Relaxed structures from a DFT study of interstitial O at the coincidence interface of Al3Sc(111) with Ti(0001)

They can include metastable forms and reference structures, such as a clean host or a free molecule. Learned potentials proposed many of the starting structures, and made any amorphous part.

A periodic cell (Al54OSc18Ti48), relaxed in r2SCAN with the first 24 atoms held:
121
Lattice="8.6688 5.0049 0 -8.6688 5.0049 0 -2.8896 1.6683 23.6332" pbc="T T T"
Ti -2.883 1.686 19.965
Ti -1.45 4.169 19.965
Ti -8.686 6.691 19.965
Ti -5.773 6.691 19.965
Ti -2.906 6.691 19.965
Ti 0.006 6.691 19.965
Ti 2.873 6.691 19.965
Ti -4.34 9.174 19.965
Ti 1.44 9.174 19.965
Ti -4.34 4.182 20.167
Ti 1.44 4.182 20.167
Ti -1.45 9.187 20.167
Al -2.848 3.321 22.355
Al -0.052 3.321 22.355
Al -10.119 5.904 22.355
Al -4.34 5.904 22.355
Al 1.44 5.904 22.355
Al -5.738 8.326 22.355
Al -2.941 8.326 22.355
Al 0.041 8.326 22.355
Al 2.838 8.326 22.355
Sc -7.229 5.851 22.47
Sc -1.45 5.851 22.47
Sc 4.329 5.851 22.47
Sc -1.45 2.513 1.137
Al 1.44 2.492 1.11
Al -8.657 5.026 1.111
Al -5.802 5.027 1.11
Al -2.877 5.026 1.113
Al -0.023 5.027 1.111
Al 2.902 5.026 1.113
Al 5.757 5.027 1.112
Sc -4.339 7.518 1.137
Al -1.449 7.496 1.111
Sc 1.44 7.518 1.137
Al 4.33 7.496 1.111
Al -1.449 0.849 3.492
Al -5.786 3.347 3.493
Al -2.888 3.345 3.494
Al -0.007 3.347 3.493
Al 2.888 3.346 3.492
Sc -7.228 5.85 3.468
Al -4.339 5.854 3.492
Sc -1.449 5.85 3.474
Al 1.441 5.857 3.494
Sc 4.33 5.85 3.475
Al -2.899 8.35 3.494
Al -0.001 8.351 3.492
Al -2.888 1.68 5.848
Al -0.006 1.682 5.838
Al -7.227 4.179 5.838
Al -1.446 4.178 5.848
Al 4.329 4.178 5.848
Al -5.78 6.687 5.838
Al -2.899 6.686 5.848
Al -0.001 6.69 5.848
Al 2.883 6.69 5.848
Sc -4.33 4.178 5.855
Sc 1.442 4.192 5.856
Sc -1.455 9.184 5.855
Al -4.334 2.534 8.23
Sc -1.444 2.514 8.212
Al 1.442 2.565 8.18
Al -5.74 4.992 8.18
Al -2.906 5.006 8.23
Al 0.014 5.011 8.23
Al 2.871 5.011 8.229
Al 5.791 5.006 8.23
Sc -4.34 7.519 8.212
Al -1.451 7.54 8.231
Sc 1.442 7.523 8.212
Al -0.043 9.998 8.18
Sc -7.225 5.853 10.371
Sc -1.447 5.852 10.515
Sc 4.333 5.852 10.515
Al -5.733 3.356 10.643
Al -2.944 3.379 10.641
Al 0.028 3.386 10.644
Al 2.858 3.387 10.644
Al -4.319 5.807 10.642
Al 1.442 5.792 10.639
Al 7.204 5.807 10.643
Al -2.84 8.384 10.64
Al -0.051 8.361 10.644
O -7.226 5.85 12.292
Ti -1.517 2.554 12.886
Ti 1.442 7.439 12.884
Ti -4.268 7.558 12.886
Ti -4.336 2.509 13.034
Ti -2.888 5.019 13.035
Ti -0.006 5.02 13.035
Ti 2.891 5.02 13.034
Ti -1.448 7.516 13.034
Ti -2.895 10.023 13.035
Ti -5.742 4.992 13.107
Ti -7.227 7.565 13.106
Ti -0.042 9.998 13.107
Ti -2.875 1.678 15.286
Ti -1.435 4.168 15.285
Ti -8.707 6.707 15.312
Ti -5.747 6.707 15.313
Ti -2.911 6.683 15.284
Ti 0.003 6.704 15.286
Ti 2.88 6.704 15.284
Ti 1.442 9.146 15.312
Ti -4.348 9.173 15.284
Ti -4.301 4.164 15.395
Ti 1.442 4.224 15.395
Ti -1.482 9.169 15.396
Ti -1.455 2.515 17.647
Ti -4.334 7.52 17.647
Ti 1.44 7.511 17.647
Ti -5.757 4.999 17.746
Ti 2.862 5.001 17.75
Ti -7.229 7.548 17.746
Ti -0.032 10.004 17.745
Ti -4.34 2.541 17.751
Ti -2.917 5 17.75
Ti 0.019 5.001 17.752
Ti -1.451 7.545 17.751
Ti -2.872 10.006 17.752

A periodic cell (Al54OSc18Ti48), relaxed in r2SCAN with the first 24 atoms held:
121
Lattice="8.6688 5.0049 0 -8.6688 5.0049 0 -2.8896 1.6683 23.6332" pbc="T T T"
Ti -2.883 1.686 19.965
Ti -1.45 4.169 19.965
Ti -8.686 6.691 19.965
Ti -5.773 6.691 19.965
Ti -2.906 6.691 19.965
Ti 0.006 6.691 19.965
Ti 2.873 6.691 19.965
Ti -4.34 9.174 19.965
Ti 1.44 9.174 19.965
Ti -4.34 4.182 20.167
Ti 1.44 4.182 20.167
Ti -1.45 9.187 20.167
Al -2.848 3.321 22.355
Al -0.052 3.321 22.355
Al -10.119 5.904 22.355
Al -4.34 5.904 22.355
Al 1.44 5.904 22.355
Al -5.738 8.326 22.355
Al -2.941 8.326 22.355
Al 0.041 8.326 22.355
Al 2.838 8.326 22.355
Sc -7.229 5.851 22.47
Sc -1.45 5.851 22.47
Sc 4.329 5.851 22.47
Sc -1.45 2.514 1.139
Al 1.44 2.492 1.113
Al -8.657 5.026 1.114
Al -5.801 5.027 1.113
Al -2.878 5.026 1.115
Al -0.022 5.026 1.114
Al 2.901 5.026 1.114
Al 5.756 5.027 1.113
Sc -4.34 7.518 1.139
Al -1.45 7.496 1.112
Sc 1.44 7.518 1.139
Al 4.33 7.497 1.113
Al -1.449 0.849 3.496
Al -5.785 3.347 3.498
Al -2.891 3.347 3.498
Al -0.006 3.347 3.498
Al 2.887 3.346 3.498
Sc -7.228 5.85 3.476
Al -4.339 5.854 3.498
Sc -1.449 5.851 3.476
Al 1.441 5.853 3.498
Sc 4.33 5.85 3.476
Al -2.897 8.352 3.497
Al -0.001 8.351 3.496
Al -2.89 1.682 5.848
Al -0.006 1.682 5.848
Al -7.227 4.179 5.848
Al -1.448 4.178 5.849
Al 4.331 4.179 5.848
Al -5.779 6.687 5.848
Al -2.896 6.687 5.848
Al -0.001 6.687 5.847
Al 2.882 6.688 5.848
Sc -4.338 4.183 5.871
Sc 1.441 4.183 5.871
Sc -1.448 9.188 5.861
Al -4.339 2.536 8.232
Sc -1.448 2.517 8.204
Al 1.444 2.536 8.232
Al -5.764 5.008 8.232
Al -2.908 5.006 8.232
Al 0.014 5.005 8.233
Al 2.87 5.009 8.232
Al 5.791 5.009 8.222
Sc -4.338 7.519 8.204
Al -1.448 7.538 8.223
Sc 1.443 7.519 8.204
Al -0.017 10.014 8.222
Sc -1.446 5.849 10.51
Sc -7.224 5.853 10.51
Sc 4.33 5.853 10.51
Al -5.74 3.376 10.633
Al -2.938 3.37 10.634
Al 0.043 3.37 10.633
Al 2.845 3.376 10.633
Al -4.334 5.801 10.632
Al 1.439 5.8 10.633
Al 7.222 5.824 10.595
Al -2.868 8.367 10.596
Al -0.026 8.367 10.596
Ti -1.448 2.54 12.848
Ti -4.36 7.505 12.847
Ti 1.463 7.505 12.846
Ti -4.358 2.57 13.025
Ti -5.723 5.006 13.024
Ti -2.93 4.971 13.025
Ti 0.035 4.97 13.027
Ti 2.829 5.005 13.025
Ti -8.535 5.094 13.044
Ti -1.446 7.364 13.042
Ti -7.207 7.575 13.024
Ti -3.03 10.099 13.045
O -1.448 9.189 13.383
Ti -2.891 1.728 15.302
Ti -7.187 4.155 15.3
Ti -1.448 4.183 15.256
Ti -8.676 6.735 15.3
Ti -5.784 6.685 15.256
Ti -2.936 6.666 15.3
Ti 0.039 6.665 15.302
Ti 2.887 6.686 15.255
Ti -4.377 9.16 15.302
Ti -4.338 4.184 15.407
Ti 1.441 4.184 15.408
Ti -1.449 9.191 15.354
Ti -1.45 2.527 17.64
Ti -4.354 7.509 17.639
Ti 1.453 7.509 17.639
Ti -4.352 2.541 17.747
Ti -5.754 5.011 17.748
Ti -2.912 4.991 17.747
Ti 0.012 4.991 17.747
Ti 2.855 5.012 17.747
Ti -7.218 7.546 17.747
Ti -1.451 7.556 17.752
Ti -2.862 10.001 17.753
Ti -0.036 10.001 17.751

A periodic cell (Al54OSc18Ti48), relaxed in r2SCAN with the first 24 atoms held:
121
Lattice="8.6688 5.0049 0 -8.6688 5.0049 0 -2.8896 1.6683 23.6332" pbc="T T T"
Ti -2.883 1.686 19.965
Ti -1.45 4.169 19.965
Ti -8.686 6.691 19.965
Ti -5.773 6.691 19.965
Ti -2.906 6.691 19.965
Ti 0.006 6.691 19.965
Ti 2.873 6.691 19.965
Ti -4.34 9.174 19.965
Ti 1.44 9.174 19.965
Ti -4.34 4.182 20.167
Ti 1.44 4.182 20.167
Ti -1.45 9.187 20.167
Al -2.848 3.321 22.355
Al -0.052 3.321 22.355
Al -10.119 5.904 22.355
Al -4.34 5.904 22.355
Al 1.44 5.904 22.355
Al -5.738 8.326 22.355
Al -2.941 8.326 22.355
Al 0.041 8.326 22.355
Al 2.838 8.326 22.355
Sc -7.229 5.851 22.47
Sc -1.45 5.851 22.47
Sc 4.329 5.851 22.47
Sc -1.45 2.517 1.138
Al 1.44 2.495 1.113
Al -8.657 5.03 1.113
Al -5.802 5.03 1.113
Al -2.877 5.03 1.114
Al -0.022 5.03 1.113
Al 2.902 5.03 1.113
Al 5.757 5.03 1.113
Sc -4.339 7.522 1.139
Al -1.45 7.5 1.112
Sc 1.44 7.522 1.139
Al 4.33 7.5 1.113
Al -1.449 0.857 3.496
Al -5.786 3.354 3.497
Al -2.891 3.353 3.497
Al -0.007 3.353 3.497
Al 2.889 3.353 3.497
Sc -7.229 5.858 3.474
Al -4.339 5.861 3.496
Sc -1.449 5.857 3.474
Al 1.44 5.861 3.496
Sc 4.33 5.858 3.475
Al -2.897 8.359 3.497
Al -0.001 8.359 3.496
Al -2.889 1.693 5.847
Al -0.007 1.693 5.847
Al -7.228 4.19 5.846
Al -1.448 4.187 5.846
Al 4.332 4.19 5.846
Al -5.78 6.697 5.846
Al -2.896 6.698 5.844
Al 0 6.697 5.844
Al 2.884 6.698 5.846
Sc -4.341 4.194 5.868
Sc 1.445 4.194 5.868
Sc -1.448 9.199 5.868
Al -4.337 2.549 8.229
Sc -1.447 2.527 8.206
Al 1.442 2.549 8.228
Al -8.683 5.017 8.226
Al -5.768 5.022 8.235
Al -2.913 5.021 8.222
Al 0.019 5.021 8.222
Al 2.874 5.022 8.235
Al 5.79 5.016 8.227
Sc -4.339 7.534 8.203
Sc 1.445 7.534 8.203
Al -1.447 7.557 8.223
Sc -7.241 5.869 10.518
Sc -1.447 5.876 10.481
Sc 4.348 5.868 10.519
Al -5.728 3.405 10.629
Al -2.962 3.397 10.603
Al 0.068 3.398 10.603
Al 2.834 3.404 10.629
Al -4.355 5.838 10.62
Al 1.461 5.838 10.621
Al 7.222 5.762 10.599
Al -2.848 8.381 10.628
Al -0.046 8.382 10.628
Ti -1.448 2.444 12.747
Ti -4.367 7.58 12.819
Ti 1.473 7.58 12.818
Ti -4.361 2.529 13.028
Ti -5.815 5.021 13.025
Ti 2.921 5.022 13.025
Ti -3.01 5.084 13.003
Ti 0.115 5.086 13.004
Ti -7.202 7.534 13.027
Ti -1.446 7.578 13.03
Ti -2.888 9.996 13.027
Ti -0.006 9.998 13.027
O -1.446 4.182 13.451
Ti -1.448 4.118 15.344
Ti -8.677 6.647 15.298
Ti 5.781 6.647 15.299
Ti -5.746 6.694 15.256
Ti -2.935 6.715 15.281
Ti 0.039 6.715 15.283
Ti 2.849 6.695 15.255
Ti -4.335 9.161 15.274
Ti 1.44 9.161 15.273
Ti -4.357 4.186 15.399
Ti 1.463 4.186 15.399
Ti -1.447 9.183 15.391
Ti -4.346 7.519 17.63
Ti 1.447 7.52 17.63
Ti -4.339 2.543 17.746
Ti -1.45 2.486 17.663
Ti -5.765 5.007 17.743
Ti 2.866 5.008 17.742
Ti -7.23 7.549 17.746
Ti -1.45 7.543 17.749
Ti -2.871 9.995 17.75
Ti -0.027 9.995 17.748
Ti -2.927 4.999 17.762
Ti 0.029 4.998 17.763

A periodic cell (Al54OSc18Ti48), relaxed in r2SCAN with the first 24 atoms held:
121
Lattice="8.6688 5.0049 0 -8.6688 5.0049 0 -2.8896 1.6683 23.6332" pbc="T T T"
Ti -2.883 1.686 19.965
Ti -1.45 4.169 19.965
Ti -8.686 6.691 19.965
Ti -5.773 6.691 19.965
Ti -2.906 6.691 19.965
Ti 0.006 6.691 19.965
Ti 2.873 6.691 19.965
Ti -4.34 9.174 19.965
Ti 1.44 9.174 19.965
Ti -4.34 4.182 20.167
Ti 1.44 4.182 20.167
Ti -1.45 9.187 20.167
Al -2.848 3.321 22.355
Al -0.052 3.321 22.355
Al -10.119 5.904 22.355
Al -4.34 5.904 22.355
Al 1.44 5.904 22.355
Al -5.738 8.326 22.355
Al -2.941 8.326 22.355
Al 0.041 8.326 22.355
Al 2.838 8.326 22.355
Sc -7.229 5.851 22.47
Sc -1.45 5.851 22.47
Sc 4.329 5.851 22.47
Sc -1.453 2.511 1.139
Al 1.437 2.49 1.113
Al -8.66 5.024 1.114
Al -5.805 5.025 1.113
Al -2.881 5.024 1.114
Al -0.025 5.025 1.113
Al 2.898 5.024 1.115
Al 5.754 5.025 1.113
Sc -4.343 7.516 1.138
Al -1.452 7.495 1.112
Sc 1.437 7.516 1.139
Al 4.326 7.495 1.112
Al -1.456 0.846 3.497
Al -5.792 3.343 3.497
Al -2.897 3.342 3.497
Al -0.013 3.343 3.497
Al 2.883 3.343 3.497
Sc -7.234 5.847 3.474
Sc -1.456 5.847 3.475
Sc 4.324 5.847 3.475
Al -4.344 5.851 3.497
Al 1.434 5.851 3.497
Al -2.903 8.348 3.497
Al -0.007 8.347 3.497
Al -2.9 1.676 5.846
Al -0.016 1.677 5.844
Al -1.458 4.175 5.846
Al 4.322 4.173 5.848
Al -5.787 6.683 5.847
Al -2.906 6.683 5.847
Al -0.011 6.682 5.846
Al 2.874 6.681 5.846
Al 1.433 9.179 5.845
Sc -4.346 4.175 5.868
Sc 1.43 4.18 5.869
Sc -1.457 9.183 5.868
Al -4.349 2.526 8.236
Sc -1.461 2.511 8.203
Al 1.428 2.534 8.223
Al -5.774 4.996 8.223
Al -2.92 5.001 8.228
Al 0 5.003 8.236
Al 2.86 5.001 8.227
Al 5.784 5.006 8.227
Sc -4.347 7.515 8.207
Al -1.454 7.534 8.228
Sc 1.432 7.511 8.203
Al -0.032 10.005 8.223
Sc -7.248 5.839 10.482
Sc 4.325 5.829 10.519
Sc -1.469 5.856 10.519
Al -5.76 3.339 10.622
Al -2.968 3.366 10.63
Al 0 3.371 10.622
Al 2.808 3.384 10.604
Al -4.345 5.766 10.602
Al 1.42 5.778 10.629
Al 7.219 5.8 10.628
Al -2.813 8.399 10.599
Al -0.048 8.377 10.629
Ti -4.277 7.552 12.742
Ti -1.518 2.509 12.819
Ti 1.403 7.461 12.819
Ti -5.782 4.881 13.005
Ti -2.892 4.987 13.029
Ti -0.025 5.043 13.026
Ti 2.862 5.031 13.03
Ti -1.427 7.535 13.027
Ti 4.343 7.486 13.025
Ti -7.346 7.585 13.003
Ti -2.87 10.03 13.028
Ti -0.053 9.993 13.03
O -5.781 6.687 13.452
Ti -2.871 1.692 15.274
Ti -1.435 4.145 15.256
Ti -8.719 6.708 15.282
Ti -5.73 6.719 15.343
Ti -2.862 6.711 15.297
Ti 0.017 6.7 15.275
Ti 2.86 6.717 15.255
Ti 1.437 9.137 15.282
Ti -4.3 9.203 15.3
Ti -4.327 4.166 15.399
Ti 1.43 4.202 15.399
Ti -1.442 9.193 15.391
Ti -1.455 2.517 17.63
Ti 1.441 7.511 17.631
Ti -4.342 2.535 17.743
Ti -2.919 5.002 17.745
Ti 0.013 5.003 17.744
Ti 2.861 5 17.746
Ti -4.316 7.531 17.664
Ti -1.44 7.552 17.749
Ti -0.025 10.009 17.749
Ti -5.753 4.995 17.762
Ti -7.231 7.557 17.763
Ti -2.86 10.012 17.75

A periodic cell (Al54OSc18Ti48), relaxed in r2SCAN with the first 24 atoms held:
121
Lattice="8.6688 5.0049 0 -8.6688 5.0049 0 -2.8896 1.6683 23.6332" pbc="T T T"
Ti -2.883 1.686 19.965
Ti -1.45 4.169 19.965
Ti -8.686 6.691 19.965
Ti -5.773 6.691 19.965
Ti -2.906 6.691 19.965
Ti 0.006 6.691 19.965
Ti 2.873 6.691 19.965
Ti -4.34 9.174 19.965
Ti 1.44 9.174 19.965
Ti -4.34 4.182 20.167
Ti 1.44 4.182 20.167
Ti -1.45 9.187 20.167
Al -2.848 3.321 22.355
Al -0.052 3.321 22.355
Al -10.119 5.904 22.355
Al -4.34 5.904 22.355
Al 1.44 5.904 22.355
Al -5.738 8.326 22.355
Al -2.941 8.326 22.355
Al 0.041 8.326 22.355
Al 2.838 8.326 22.355
Sc -7.229 5.851 22.47
Sc -1.45 5.851 22.47
Sc 4.329 5.851 22.47
Sc -1.452 2.512 1.144
Al 1.438 2.49 1.117
Al -8.659 5.025 1.12
Al -5.804 5.025 1.117
Al -2.88 5.025 1.119
Al -0.024 5.025 1.117
Al 2.899 5.024 1.119
Al 5.755 5.025 1.117
Sc -4.342 7.516 1.145
Al -1.451 7.496 1.117
Sc 1.438 7.517 1.145
Al 4.327 7.495 1.117
Al -1.452 0.847 3.508
Al -5.789 3.345 3.507
Al -2.894 3.345 3.509
Al -0.009 3.345 3.507
Al 2.886 3.344 3.508
Sc -7.231 5.848 3.483
Sc -1.452 5.848 3.482
Sc 4.327 5.849 3.482
Al -4.341 5.853 3.508
Al 1.438 5.851 3.508
Al -2.9 8.349 3.507
Al -0.005 8.349 3.508
Al -2.896 1.678 5.861
Al -0.015 1.68 5.858
Sc -4.343 4.183 5.887
Al -1.452 4.176 5.861
Sc 1.44 4.177 5.886
Al 4.328 4.177 5.856
Al -5.785 6.684 5.857
Al -2.899 6.684 5.856
Al -0.007 6.682 5.861
Al 2.879 6.685 5.861
Sc -1.455 9.183 5.883
Al 1.435 9.178 5.859
Al -4.345 2.536 8.247
Sc -1.449 2.505 8.227
Al -2.893 5.005 8.23
Al 0.012 5 8.247
Al 2.876 5.022 8.231
Sc -4.343 7.516 8.217
Sc 1.433 7.523 8.227
Al -0.035 10.002 8.233
Al 1.438 2.533 8.257
Al -5.77 5.004 8.256
Al 5.783 5.002 8.252
Al -1.456 7.534 8.252
Sc -7.27 5.826 10.509
Sc -1.45 5.838 10.535
Sc 4.32 5.855 10.535
Al -5.733 3.369 10.644
Al 0.041 3.379 10.643
Al 2.861 3.392 10.622
Al -4.311 5.804 10.621
Al -2.939 3.368 10.656
Al 1.437 5.8 10.656
Al 7.201 5.783 10.653
Al -2.872 8.364 10.673
Al -0.072 8.369 10.655
O -5.771 6.687 11.749
Ti -1.427 2.516 12.828
Ti 1.455 7.534 12.83
Ti -4.287 7.545 12.941
Ti -4.343 2.555 13.036
Ti 0.029 4.989 13.038
Ti -7.196 7.545 13.049
Ti -5.746 5.028 13.052
Ti -2.858 5.007 13.058
Ti 2.897 5.048 13.059
Ti -1.438 7.538 13.055
Ti -2.871 10.018 13.056
Ti -0.063 9.985 13.053
Ti -8.696 6.704 15.248
Ti -2.859 1.705 15.252
Ti -1.431 4.153 15.272
Ti -5.774 6.692 15.346
Ti -2.898 6.691 15.289
Ti 0.035 6.702 15.254
Ti 2.871 6.714 15.271
Ti -4.334 9.178 15.29
Ti 1.446 9.155 15.25
Ti -4.33 4.195 15.378
Ti 1.454 4.184 15.378
Ti -1.453 9.186 15.391
Ti -1.447 2.508 17.631
Ti 1.438 7.52 17.632
Ti -4.333 2.54 17.744
Ti -2.922 5.001 17.75
Ti 0.022 5.007 17.745
Ti 2.859 4.997 17.75
Ti -4.331 7.521 17.651
Ti -1.444 7.545 17.747
Ti -2.868 10.011 17.748
Ti -0.018 10.012 17.741
Ti -5.757 4.991 17.753
Ti -7.237 7.554 17.753

A periodic cell (Al54OSc18Ti48), relaxed in r2SCAN with the first 24 atoms held:
121
Lattice="8.6688 5.0049 0 -8.6688 5.0049 0 -2.8896 1.6683 23.6332" pbc="T T T"
Ti -2.883 1.686 19.965
Ti -1.45 4.169 19.965
Ti -8.686 6.691 19.965
Ti -5.773 6.691 19.965
Ti -2.906 6.691 19.965
Ti 0.006 6.691 19.965
Ti 2.873 6.691 19.965
Ti -4.34 9.174 19.965
Ti 1.44 9.174 19.965
Ti -4.34 4.182 20.167
Ti 1.44 4.182 20.167
Ti -1.45 9.187 20.167
Al -2.848 3.321 22.355
Al -0.052 3.321 22.355
Al -10.119 5.904 22.355
Al -4.34 5.904 22.355
Al 1.44 5.904 22.355
Al -5.738 8.326 22.355
Al -2.941 8.326 22.355
Al 0.041 8.326 22.355
Al 2.838 8.326 22.355
Sc -7.229 5.851 22.47
Sc -1.45 5.851 22.47
Sc 4.329 5.851 22.47
Sc -1.448 2.52 1.139
Al 1.442 2.497 1.112
Al -8.656 5.033 1.113
Al -5.801 5.034 1.112
Al -2.877 5.033 1.114
Al -0.021 5.034 1.112
Al 2.904 5.033 1.112
Al 5.76 5.033 1.112
Sc -4.338 7.526 1.139
Al -1.447 7.504 1.113
Sc 1.442 7.525 1.139
Al 4.331 7.503 1.111
Al -1.447 0.861 3.497
Al -5.782 3.362 3.493
Al -2.888 3.36 3.497
Al -0.004 3.36 3.498
Al 2.892 3.36 3.495
Sc -7.226 5.863 3.475
Al -4.335 5.869 3.496
Sc -1.446 5.863 3.474
Al 1.444 5.867 3.498
Sc 4.334 5.865 3.468
Al -2.892 8.365 3.495
Al 0.001 8.364 3.497
Al -2.89 1.699 5.847
Al -0.007 1.7 5.848
Al -1.448 4.198 5.847
Al 4.339 4.196 5.831
Al -5.779 6.704 5.846
Al -2.888 6.704 5.842
Al 0 6.704 5.85
Al 2.885 6.712 5.833
Al -7.223 4.2 5.853
Sc -4.336 4.206 5.866
Sc 1.443 4.197 5.865
Sc -1.441 9.206 5.871
Sc -1.453 2.54 8.207
Al -4.334 2.583 8.218
Al 1.436 2.552 8.236
Al -8.677 5.038 8.244
Al -5.769 5.03 8.239
Al -2.902 5.037 8.231
Al 0.011 5.038 8.228
Al 5.812 5.031 8.224
Al 2.915 5.085 8.151
Sc -4.322 7.536 8.189
Sc 1.444 7.548 8.207
Al -1.445 7.569 8.24
Al 2.92 3.509 10.37
Sc -7.223 5.902 10.549
Sc -1.439 5.886 10.523
Sc 4.357 5.937 10.482
Al -5.757 3.408 10.648
Al -2.93 3.411 10.637
Al -0.008 3.418 10.604
Al -4.312 5.792 10.644
Al 1.446 5.839 10.6
Al 7.229 5.807 10.642
Al -0.035 8.412 10.646
Al -2.862 8.406 10.656
O -5.966 8.196 12.114
Ti -1.433 2.502 12.837
Ti -4.33 7.461 12.931
Ti 1.436 7.483 12.861
Ti -4.325 2.52 13.018
Ti -2.889 4.981 13.05
Ti 2.891 4.971 13.007
Ti -1.433 7.513 13.038
Ti -2.895 10.014 13.045
Ti -0.022 9.993 13.047
Ti -5.77 4.939 13.088
Ti -0.026 5.03 13.067
Ti -7.292 7.444 13.259
Ti 2.866 6.692 15.25
Ti -2.887 1.686 15.266
Ti -1.433 4.114 15.268
Ti -8.764 6.634 15.346
Ti -5.735 6.643 15.346
Ti -2.885 6.664 15.281
Ti 0.009 6.697 15.291
Ti -4.357 9.148 15.288
Ti 1.422 9.154 15.277
Ti -4.333 4.151 15.39
Ti 1.447 4.202 15.383
Ti -1.463 9.157 15.378
Ti 1.444 7.505 17.637
Ti -1.468 2.506 17.651
Ti -2.92 4.992 17.744
Ti 2.86 4.995 17.742
Ti -4.327 7.512 17.654
Ti -2.865 10.001 17.745
Ti -4.346 2.529 17.75
Ti -5.761 4.985 17.759
Ti 0.017 4.99 17.754
Ti -7.232 7.547 17.762
Ti -1.451 7.54 17.756
Ti -0.03 9.985 17.753

A slab (Al54OSc18Ti48, net moment 10.9 μB), relaxed in r2SCAN with the first 24 atoms held:
121
Lattice="8.6688 5.0049 0 -8.6688 5.0049 0 0 0 34.34" pbc="T T F"
Ti -2.883 1.686 13.433
Ti -0.016 1.686 13.433
Ti 2.897 1.686 13.433
Ti -1.449 4.169 13.433
Ti 4.33 4.169 13.433
Ti -2.906 6.691 13.433
Ti 0.007 6.691 13.433
Ti 2.873 6.691 13.433
Ti 1.44 9.174 13.433
Ti -4.339 4.182 13.634
Ti 1.44 4.182 13.634
Ti 7.22 4.182 13.634
Al -1.449 0.899 15.823
Al -2.848 3.321 15.823
Al -0.051 3.321 15.823
Al 2.932 3.321 15.823
Al 5.728 3.321 15.823
Al -4.339 5.904 15.823
Al 1.44 5.904 15.823
Al 0.042 8.326 15.823
Al 2.839 8.326 15.823
Sc 1.44 0.845 15.938
Sc -1.449 5.85 15.938
Sc 4.33 5.85 15.938
O 1.441 0.844 5.411
Ti 0.012 0.02 6.4
Ti 1.441 2.494 6.402
Ti -5.799 5.024 6.401
Ti -2.905 5.044 6.547
Ti -0.022 4.989 6.545
Ti 2.904 4.989 6.546
Ti 5.787 5.043 6.546
Ti -1.417 7.514 6.546
Ti 4.299 7.513 6.546
Ti -1.51 2.546 6.577
Ti 4.392 2.546 6.576
Ti 1.441 7.447 6.577
Ti 0.013 1.669 8.688
Ti 2.869 1.669 8.688
Ti -7.229 4.201 8.688
Ti -4.358 4.192 8.747
Ti 1.44 4.16 8.748
Ti 7.239 4.193 8.747
Ti -2.913 1.685 8.77
Ti -1.463 4.195 8.769
Ti 4.344 4.194 8.769
Ti -2.874 6.69 8.769
Ti -0.009 6.664 8.768
Ti 2.89 6.665 8.769
Ti -1.436 2.505 11.144
Ti 4.318 2.505 11.144
Ti 1.441 7.531 11.144
Ti -4.336 2.55 11.221
Ti 1.441 2.54 11.188
Ti -5.758 5 11.188
Ti -2.925 4.993 11.221
Ti 0.03 4.998 11.221
Ti 2.852 4.997 11.221
Ti 5.807 4.993 11.221
Ti 8.64 5 11.187
Ti -1.451 7.555 11.221
Al -2.878 1.692 18.222
Al -0.022 1.691 18.224
Al 2.901 1.691 18.222
Al -1.45 4.161 18.221
Al 4.329 4.161 18.221
Al -2.911 6.696 18.224
Al 0.012 6.696 18.222
Al 2.868 6.696 18.224
Al 1.439 9.166 18.221
Sc -4.34 4.183 18.25
Sc 1.44 4.183 18.25
Sc 7.219 4.183 18.25
Al -0.01 0.014 20.619
Al -4.341 2.523 20.618
Sc -1.452 2.518 20.589
Al 1.438 2.523 20.619
Sc 4.328 2.518 20.589
Al -5.784 5.019 20.619
Al -2.9 5.019 20.619
Al -0.005 5.019 20.619
Al 2.879 5.019 20.619
Al 5.774 5.019 20.619
Al -1.452 7.528 20.618
Sc 1.438 7.523 20.588
Al -1.454 0.853 22.98
Sc 1.436 0.855 22.981
Al -5.788 3.356 22.978
Al -2.898 3.356 22.979
Al -0.008 3.356 22.979
Al 2.882 3.356 22.979
Al 5.771 3.356 22.979
Al -4.343 5.858 22.98
Sc -1.454 5.859 22.981
Al 1.436 5.858 22.98
Sc 4.325 5.859 22.981
Al -0.008 8.361 22.979
Sc -4.346 4.194 25.322
Sc 1.433 4.194 25.322
Sc 7.212 4.194 25.322
Al 0.013 1.677 25.378
Al 2.854 1.676 25.378
Al -7.235 4.224 25.375
Al -1.456 4.224 25.375
Al 4.323 4.225 25.375
Al -2.877 6.682 25.378
Al -0.036 6.681 25.378
Al 2.902 6.682 25.378
Al 5.743 6.681 25.378
Sc -1.458 2.531 27.661
Sc 4.321 2.531 27.662
Sc 1.432 7.536 27.661
Al 0.014 0.044 27.835
Al 1.432 2.5 27.835
Al -5.82 5.049 27.829
Al -2.875 5.049 27.834
Al -0.041 5.049 27.829
Al 2.904 5.049 27.834
Al 5.738 5.049 27.829
Al -1.458 7.505 27.835
Al 4.322 7.505 27.835
